Relaxed structures: Fddd Sc2S3(001) on P-4m2 CdZnTe2(100) [zincblende (110)]

3 cells of Sc2S3(001) on 4 of CdZnTe2(100), with [110] along [001]; the film is strained by +0.2% and −1.9% in the plane and +0.7% along its normal. The learned potential PET-MAD placed the film on the substrate, for up to three pairs of terminations. DFT then relaxed up to 6 Å on each side of the interface, with the rest of the substrate held and the rest of the film rigid, and the same atoms of each slab alone.

The interface (20 Cd, 72 S, 48 Sc, 40 Te and 20 Zn atoms), relaxed in r2SCAN+rVV10:
200
Lattice="0 6.3806 0 -17.722 0 0 0 0 56" pbc="T T F"
Te -13.293 1.645 6.587
Te -8.863 1.645 6.587
Te -4.432 1.645 6.587
Te -0.002 1.645 6.587
Zn -15.51 2.778 7.376
Zn -11.079 2.778 7.376
Zn -6.649 2.778 7.376
Zn -2.219 2.778 7.376
Cd -13.29 0.088 8.931
Cd -8.86 0.088 8.931
Cd -4.429 0.088 8.931
Cd 0.002 0.088 8.931
Te -15.507 4.718 9.1
Te -11.077 4.718 9.1
Te -6.646 4.718 9.1
Te -2.216 4.718 9.1
Te -13.292 1.727 11.255
Te -8.861 1.727 11.255
Te -4.431 1.727 11.255
Te 0 1.727 11.255
Zn -15.507 3.19 11.255
Zn -11.076 3.19 11.255
Zn -6.646 3.19 11.255
Zn -2.215 3.19 11.255
Cd -13.292 0 13.471
Cd -8.861 0 13.471
Cd -4.431 0 13.471
Cd 0 0 13.471
Te -15.507 4.653 13.471
Te -11.076 4.653 13.471
Te -6.646 4.653 13.471
Te -2.215 4.653 13.471
Te -13.292 1.727 15.686
Te -8.861 1.727 15.686
Te -4.431 1.727 15.686
Te 0 1.727 15.686
Zn -15.507 3.19 15.686
Zn -11.076 3.19 15.686
Zn -6.646 3.19 15.686
Zn -2.215 3.19 15.686
Cd -13.292 0 17.901
Cd -8.861 0 17.901
Cd -4.431 0 17.901
Cd 0 0 17.901
Te -15.507 4.653 17.901
Te -11.076 4.653 17.901
Te -6.646 4.653 17.901
Te -2.215 4.653 17.901
Te -13.292 1.727 20.116
Te -8.861 1.727 20.116
Te -4.431 1.727 20.116
Te 0 1.727 20.116
Zn -15.507 3.19 20.116
Zn -11.076 3.19 20.116
Zn -6.646 3.19 20.116
Zn -2.215 3.19 20.116
Te -15.451 4.787 22.194
Te -2.294 4.604 22.337
Te -6.609 4.704 22.282
Cd -0.088 6.289 22.271
Cd -8.895 6.351 22.331
Cd -13.19 0.109 22.386
Cd -4.393 0.103 22.426
Te -11.094 4.627 22.353
Zn -6.638 3.081 24.339
Zn -15.584 3.245 24.266
Te -0.011 1.767 24.367
Te -8.891 1.716 24.541
Te -13.312 1.844 24.605
Zn -2.205 3.227 24.634
Zn -11.025 3.305 24.672
Te -4.419 1.672 24.782
Cd -13.552 5.914 26.145
Cd -17.295 0.246 26.587
Te -15.707 4.307 26.603
Te -6.854 4.312 26.608
Te -1.929 4.988 26.569
Cd -4.539 5.821 26.683
Cd -8.691 0.089 26.799
Te -11.037 4.954 26.796
S -16.686 0.379 29.137
S -7.62 0.708 29.084
S -10.751 2.346 29.16
S -1.825 2.565 29.235
Sc -6.296 2.836 29.231
Sc -0.408 4.613 29.182
Sc -12.041 0.259 29.317
S -13.605 4.733 29.28
S -4.713 4.777 29.297
S -13.594 1.403 30.948
Sc -0.369 1.51 30.937
S -4.836 1.643 30.911
Sc -12.168 3.542 30.928
S -16.616 3.647 30.942
Sc -9.229 1.541 30.956
Sc -3.25 3.634 31.005
S -7.738 3.711 30.983
Sc -15.109 5.73 30.963
S -10.615 5.72 31.047
S -1.781 5.705 30.957
Sc -6.217 5.865 30.957
S -16.634 0.418 32.769
S -7.672 0.519 32.763
S -10.719 2.525 32.784
S -1.771 2.59 32.816
S -13.579 4.683 32.784
S -4.822 4.729 32.789
Sc -0.326 4.694 32.837
Sc -12.164 0.412 32.863
Sc -6.239 2.621 32.852
Sc -0.335 1.513 34.647
Sc -12.15 3.639 34.647
Sc -6.243 5.766 34.647
S -13.573 1.516 34.707
S -4.819 1.508 34.706
S -16.634 3.635 34.706
S -7.666 3.643 34.707
S -10.727 5.762 34.706
S -1.758 5.77 34.707
S -7.685 0.415 36.504
Sc -3.291 0.448 36.464
S -16.615 0.481 36.504
S -1.778 2.542 36.504
Sc -15.106 2.575 36.464
S -10.708 2.608 36.504
S -13.593 4.669 36.504
Sc -9.198 4.702 36.464
S -4.801 4.735 36.504
Sc -12.149 0.45 36.552
Sc -6.242 2.576 36.552
Sc -0.335 4.703 36.552
S -4.753 1.454 38.312
S -13.642 1.573 38.309
S -16.568 3.581 38.312
S -7.734 3.7 38.309
S -10.661 5.708 38.312
S -1.827 5.827 38.309
Sc -0.336 1.513 38.358
Sc -12.151 3.64 38.358
Sc -6.244 5.767 38.358
Sc -3.29 0.448 40.205
Sc -15.105 2.575 40.205
Sc -9.198 4.702 40.205
S -7.706 0.389 40.253
S -16.597 0.51 40.253
S -1.798 2.516 40.253
S -10.69 2.637 40.253
S -13.613 4.643 40.253
S -4.782 4.764 40.253
Sc -9.197 1.512 42.009
Sc -3.29 3.638 42.009
Sc -15.104 5.765 42.009
S -13.662 1.543 42.059
S -4.732 1.478 42.06
Sc -0.338 1.51 42.1
S -16.546 3.605 42.06
Sc -12.152 3.637 42.1
S -7.755 3.67 42.059
S -10.639 5.732 42.06
Sc -6.245 5.764 42.1
S -1.847 5.797 42.059
S -7.775 0.445 43.855
Sc -3.289 0.447 43.916
S -16.529 0.452 43.857
Sc -15.104 2.574 43.916
S -10.621 2.579 43.857
S -1.867 2.572 43.855
S -13.682 4.699 43.855
Sc -9.197 4.701 43.916
S -4.714 4.706 43.857
Sc -9.198 1.512 45.685
Sc -3.291 3.639 45.685
Sc -15.105 5.766 45.685
S -13.68 1.493 45.797
S -4.715 1.534 45.795
S -7.772 3.619 45.797
S -16.53 3.661 45.795
S -1.865 5.746 45.797
S -10.623 5.788 45.795
S -16.602 0.439 47.541
S -7.708 0.461 47.542
S -10.694 2.566 47.541
S -1.8 2.588 47.542
S -13.615 4.715 47.542
S -4.787 4.693 47.541
Sc -12.156 0.45 47.639
Sc -6.248 2.577 47.639
Sc -0.341 4.704 47.639
Sc -3.292 0.453 47.67
Sc -15.107 2.579 47.67
Sc -9.2 4.706 47.67
Sc -9.202 1.515 49.157
Sc -3.295 3.642 49.157
Sc -15.109 5.769 49.157
S -13.718 1.371 49.431
S -4.685 1.653 49.428
S -7.811 3.497 49.431
S -16.5 3.779 49.428
S -1.904 5.624 49.431
S -10.593 5.906 49.428

The strained slab of Fddd Sc2S3(001) alone (72 S and 48 Sc atoms), relaxed in r2SCAN+rVV10:
120
Lattice="0 6.3806 0 -17.722 0 0 0 0 33.6" pbc="T T F"
S -16.666 0.299 6.653
S -7.639 0.584 6.654
S -10.759 2.427 6.652
S -1.731 2.711 6.655
S -4.851 4.554 6.652
S -13.546 4.838 6.655
Sc -12.153 0.446 6.926
Sc -6.245 2.572 6.927
Sc -0.338 4.699 6.925
Sc -9.199 1.504 8.442
Sc -0.335 1.508 8.41
Sc -12.151 3.635 8.411
Sc -3.291 3.631 8.442
Sc -15.106 5.758 8.443
Sc -6.242 5.762 8.411
S -13.647 1.496 8.543
S -4.75 1.516 8.542
S -16.567 3.644 8.541
S -7.74 3.623 8.543
S -1.831 5.748 8.541
S -10.659 5.77 8.542
S -16.634 0.423 10.283
S -7.664 0.463 10.283
S -10.726 2.55 10.282
S -1.757 2.59 10.283
S -13.572 4.717 10.283
S -4.818 4.677 10.283
Sc -12.149 0.443 10.396
Sc -6.243 2.57 10.396
Sc -0.336 4.697 10.396
S -13.572 1.509 12.224
S -4.818 1.501 12.223
Sc -0.334 1.505 12.164
S -16.633 3.628 12.223
Sc -12.149 3.632 12.164
S -7.664 3.636 12.224
S -10.725 5.755 12.223
Sc -6.241 5.759 12.164
S -1.757 5.763 12.224
S -7.684 0.408 14.021
Sc -3.29 0.44 13.981
S -16.614 0.473 14.021
S -1.776 2.535 14.021
Sc -15.104 2.567 13.981
S -10.707 2.6 14.021
S -13.591 4.662 14.021
Sc -9.197 4.694 13.981
S -4.799 4.727 14.021
Sc -12.148 0.442 14.069
Sc -6.241 2.569 14.069
Sc -0.333 4.696 14.069
S -4.752 1.447 15.829
S -13.641 1.566 15.826
S -16.567 3.574 15.829
S -7.733 3.693 15.826
S -10.659 5.7 15.829
S -1.826 5.82 15.826
Sc -0.335 1.505 15.875
Sc -12.149 3.632 15.875
Sc -6.242 5.759 15.875
Sc -3.289 0.44 17.722
Sc -15.104 2.567 17.722
Sc -9.196 4.694 17.722
S -7.704 0.381 17.77
S -16.595 0.502 17.77
S -1.797 2.508 17.77
S -10.688 2.629 17.77
S -13.612 4.635 17.77
S -4.781 4.756 17.77
Sc -9.196 1.504 19.526
Sc -3.288 3.631 19.526
Sc -15.103 5.758 19.526
S -13.661 1.536 19.576
S -4.73 1.471 19.578
Sc -0.336 1.503 19.617
S -16.545 3.597 19.578
Sc -12.151 3.63 19.617
S -7.753 3.663 19.576
S -10.638 5.724 19.578
Sc -6.244 5.756 19.617
S -1.846 5.789 19.576
S -16.527 0.445 21.374
S -7.773 0.437 21.373
Sc -3.288 0.439 21.433
Sc -15.103 2.566 21.433
S -10.62 2.571 21.374
S -1.866 2.564 21.373
S -13.681 4.691 21.373
Sc -9.195 4.693 21.433
S -4.713 4.698 21.374
Sc -9.197 1.504 23.202
Sc -3.289 3.631 23.202
Sc -15.104 5.758 23.202
S -13.678 1.485 23.314
S -4.714 1.526 23.313
S -7.771 3.612 23.314
S -16.528 3.653 23.313
S -1.864 5.739 23.314
S -10.621 5.78 23.313
S -16.6 0.432 25.058
S -7.706 0.453 25.059
S -10.693 2.559 25.058
S -1.799 2.58 25.059
S -13.613 4.707 25.059
S -4.786 4.686 25.058
Sc -12.154 0.442 25.156
Sc -3.291 0.445 25.187
Sc -15.106 2.572 25.187
Sc -6.247 2.569 25.156
Sc -9.198 4.699 25.187
Sc -0.34 4.696 25.156
Sc -9.201 1.507 26.675
Sc -3.293 3.634 26.675
Sc -15.108 5.761 26.675
S -13.717 1.363 26.948
S -4.684 1.645 26.945
S -7.81 3.49 26.948
S -16.499 3.772 26.945
S -1.902 5.617 26.948
S -10.591 5.899 26.945

The interface (20 Cd, 72 S, 48 Sc, 40 Te and 20 Zn atoms), relaxed in r2SCAN+rVV10:
200
Lattice="0 6.3806 0 -17.722 0 0 0 0 56" pbc="T T F"
Te -15.511 4.465 6.662
Te -11.08 4.465 6.662
Te -6.65 4.465 6.662
Te -2.219 4.465 6.662
Cd -13.295 5.92 7.382
Cd -8.865 5.92 7.382
Cd -4.434 5.92 7.382
Cd -0.004 5.92 7.382
Te -13.294 1.747 9.028
Te -8.864 1.747 9.028
Te -4.434 1.747 9.028
Te -0.003 1.747 9.028
Zn -15.509 3.23 8.968
Zn -11.079 3.23 8.968
Zn -6.648 3.23 8.968
Zn -2.218 3.23 8.968
Cd -13.292 0 11.232
Cd -8.861 0 11.232
Cd -4.431 0 11.232
Cd 0 0 11.232
Te -15.507 4.653 11.232
Te -11.076 4.653 11.232
Te -6.646 4.653 11.232
Te -2.215 4.653 11.232
Te -13.292 1.727 13.447
Te -8.861 1.727 13.447
Te -4.431 1.727 13.447
Te 0 1.727 13.447
Zn -15.507 3.19 13.447
Zn -11.076 3.19 13.447
Zn -6.646 3.19 13.447
Zn -2.215 3.19 13.447
Cd -13.292 0 15.662
Cd -8.861 0 15.662
Cd -4.431 0 15.662
Cd 0 0 15.662
Te -15.507 4.653 15.662
Te -11.076 4.653 15.662
Te -6.646 4.653 15.662
Te -2.215 4.653 15.662
Te -13.292 1.727 17.877
Te -8.861 1.727 17.877
Te -4.431 1.727 17.877
Te 0 1.727 17.877
Zn -15.507 3.19 17.877
Zn -11.076 3.19 17.877
Zn -6.646 3.19 17.877
Zn -2.215 3.19 17.877
Cd -13.292 0 20.093
Cd -8.861 0 20.093
Cd -4.431 0 20.093
Cd 0 0 20.093
Te -15.507 4.653 20.093
Te -11.076 4.653 20.093
Te -6.646 4.653 20.093
Te -2.215 4.653 20.093
Te -8.824 1.882 22.14
Te -17.698 1.795 22.25
Zn -11.152 3.151 22.289
Zn -6.522 3.219 22.278
Zn -2.265 3.172 22.316
Te -13.311 1.632 22.369
Te -4.413 1.644 22.391
Zn -15.433 3.228 22.372
Cd -8.927 0.022 24.138
Cd -17.643 6.175 24.16
Te -11.054 4.694 24.442
Te -6.613 4.809 24.393
Te -2.219 4.643 24.545
Te -15.506 4.495 24.733
Cd -13.341 6.311 24.689
Cd -4.333 0.108 24.807
Zn -6.778 2.78 25.978
Te -0.241 1.263 26.533
Te -8.864 1.382 26.524
Te -13.064 1.997 26.592
Zn -10.627 3.282 26.595
Zn -15.629 2.414 26.847
Zn -2.026 3.222 26.786
Te -4.42 2.07 26.916
S -1.206 4.031 28.914
S -10.268 3.692 28.985
S -4.325 5.704 29.103
Sc -17.571 6.15 29.111
Sc -11.721 1.585 29.175
S -15.955 1.75 29.208
S -13.126 5.905 29.179
S -7.14 1.692 29.254
Sc -5.607 3.611 29.267
Sc -17.518 2.826 30.842
Sc -11.642 4.851 30.842
S -16.127 4.978 30.817
Sc -5.719 0.507 30.884
S -10.167 0.599 30.88
S -1.287 0.659 30.862
S -13.078 2.675 30.929
Sc -8.658 2.693 30.888
S -7.167 4.756 30.9
Sc -2.801 4.879 30.855
Sc -14.528 0.581 30.953
S -4.167 2.691 30.996
S -16.124 1.693 32.687
S -7.142 1.651 32.731
S -10.194 3.762 32.683
S -1.227 3.854 32.662
S -13.044 5.922 32.741
S -4.259 5.863 32.721
Sc -11.598 1.653 32.772
Sc -5.719 3.757 32.793
Sc -17.529 5.958 32.76
S -10.19 0.595 34.63
Sc -5.706 0.599 34.57
S -1.222 0.603 34.631
Sc -17.52 2.726 34.57
S -13.036 2.73 34.631
S -4.282 2.722 34.63
S -16.097 4.848 34.63
Sc -11.613 4.853 34.57
S -7.129 4.857 34.631
S -7.148 1.629 36.428
S -16.078 1.694 36.427
Sc -2.754 1.661 36.388
Sc -14.569 3.788 36.388
S -10.171 3.821 36.427
S -1.241 3.756 36.428
S -13.056 5.882 36.428
Sc -8.661 5.915 36.388
S -4.264 5.948 36.427
Sc -11.613 1.663 36.476
Sc -5.705 3.79 36.476
Sc -17.52 5.917 36.476
S -10.124 0.541 38.236
S -1.29 0.66 38.233
S -4.216 2.668 38.236
S -13.105 2.787 38.233
S -16.031 4.794 38.236
S -7.198 4.914 38.233
Sc -5.707 0.599 38.281
Sc -17.521 2.726 38.281
Sc -11.614 4.853 38.281
Sc -2.754 1.661 40.129
Sc -14.568 3.788 40.129
Sc -8.661 5.915 40.129
S -7.169 1.602 40.177
S -16.06 1.723 40.176
S -1.261 3.729 40.177
S -10.152 3.85 40.176
S -13.076 5.856 40.177
S -4.245 5.977 40.176
Sc -14.568 0.598 41.933
Sc -8.66 2.725 41.933
Sc -2.753 4.852 41.933
S -10.102 0.565 41.984
Sc -5.708 0.597 42.024
S -1.31 0.63 41.982
Sc -17.523 2.724 42.024
S -4.195 2.691 41.984
S -13.125 2.756 41.982
S -16.009 4.818 41.984
Sc -11.615 4.851 42.024
S -7.218 4.883 41.982
S -15.992 1.665 43.781
S -7.238 1.658 43.779
Sc -2.753 1.66 43.84
Sc -14.567 3.787 43.84
S -10.084 3.792 43.781
S -1.331 3.785 43.779
S -13.145 5.912 43.779
Sc -8.66 5.914 43.84
S -4.177 5.919 43.781
Sc -14.568 0.598 45.609
Sc -8.661 2.725 45.609
Sc -2.754 4.852 45.609
S -10.085 0.62 45.719
S -1.328 0.579 45.72
S -13.143 2.706 45.72
S -4.178 2.747 45.719
S -7.236 4.833 45.72
S -15.993 4.874 45.719
S -16.065 1.653 47.464
S -7.171 1.674 47.465
S -10.158 3.78 47.464
S -1.263 3.801 47.465
S -13.078 5.928 47.465
S -4.25 5.907 47.464
Sc -11.619 1.663 47.563
Sc -2.756 1.666 47.593
Sc -14.57 3.793 47.593
Sc -5.711 3.79 47.563
Sc -17.526 5.917 47.563
Sc -8.663 5.92 47.593
Sc -14.572 0.601 49.081
Sc -8.665 2.728 49.081
Sc -2.758 4.855 49.081
S -1.367 0.457 49.354
S -10.056 0.739 49.352
S -13.181 2.584 49.354
S -4.148 2.866 49.352
S -7.274 4.711 49.354
S -15.963 4.993 49.352
